Relaxed structures: SrPtGa2Si

Hydrostatic pressure was applied to SrPtGa2Si. The atoms and the lattice relaxed at each pressure.

SrPtGa2Si (I4mm), relaxed in PBEsol (VASP):
{"group": "I4mm", "cell": {"a": 4.29, "c": 10.555}, "sites": [["Ga", "4b", 0, 0.5, 0.2555], ["Pt", "2a", 0, 0, 0.6297], ["Si", "2a", 0, 0, 0.4054], ["Sr", "2a", 0, 0, 0.9998]]}

SrPtGa2Si (I4mm), at 2.5 GPa, relaxed in r2SCAN (VASP):
{"group": "I4mm", "cell": {"a": 4.266, "c": 10.576}, "sites": [["Ga", "4b", 0, 0.5, 0.2441], ["Pt", "2a", 0, 0, 0.3711], ["Si", "2a", 0, 0, 0.5956], ["Sr", "2a", 0, 0, 0.9992]]}

SrPtGa2Si (I4mm), at 2.5 GPa, relaxed in PBEsol (VASP):
{"group": "I4mm", "cell": {"a": 4.241, "c": 10.507}, "sites": [["Ga", "4b", 0, 0.5, 0.2563], ["Pt", "2a", 0, 0, 0.6288], ["Si", "2a", 0, 0, 0.4047], ["Sr", "2a", 0, 0, 0.9999]]}

SrPtGa2Si (I4mm), at 5 GPa, relaxed in r2SCAN (VASP):
{"group": "I4mm", "cell": {"a": 4.224, "c": 10.531}, "sites": [["Ga", "4b", 0, 0.5, 0.2566], ["Pt", "2a", 0, 0, 0.6281], ["Si", "2a", 0, 0, 0.4038], ["Sr", "2a", 0, 0, 0.0009]]}

SrPtGa2Si (I4mm), at 5 GPa, relaxed in PBEsol (VASP):
{"group": "I4mm", "cell": {"a": 4.198, "c": 10.464}, "sites": [["Ga", "4b", 0, 0.5, 0.257], ["Pt", "2a", 0, 0, 0.628], ["Si", "2a", 0, 0, 0.4041], ["Sr", "2a", 0, 0, 0.9998]]}

SrPtGa2Si (I4mm), at 7.5 GPa, relaxed in r2SCAN (VASP):
{"group": "I4mm", "cell": {"a": 4.185, "c": 10.489}, "sites": [["Ga", "4b", 0, 0.5, 0.2572], ["Pt", "2a", 0, 0, 0.6274], ["Si", "2a", 0, 0, 0.4033], ["Sr", "2a", 0, 0, 0.0009]]}

SrPtGa2Si (I4mm), at 7.5 GPa, relaxed in PBEsol (VASP):
{"group": "I4mm", "cell": {"a": 4.16, "c": 10.425}, "sites": [["Ga", "4b", 0, 0.5, 0.2424], ["Pt", "2a", 0, 0, 0.3727], ["Si", "2a", 0, 0, 0.5964], ["Sr", "2a", 0, 0, 0.0002]]}

SrPtGa2Si (I4mm), at 10 GPa, relaxed in r2SCAN (VASP):
{"group": "I4mm", "cell": {"a": 4.151, "c": 10.451}, "sites": [["Ga", "4b", 0, 0.5, 0.2578], ["Pt", "2a", 0, 0, 0.6268], ["Si", "2a", 0, 0, 0.4028], ["Sr", "2a", 0, 0, 0.0008]]}

SrPtGa2Si (I4mm), at 10 GPa, relaxed in PBEsol (VASP):
{"group": "I4mm", "cell": {"a": 4.125, "c": 10.391}, "sites": [["Ga", "4b", 0, 0.5, 0.2582], ["Pt", "2a", 0, 0, 0.6267], ["Si", "2a", 0, 0, 0.4033], ["Sr", "2a", 0, 0, 0.9997]]}
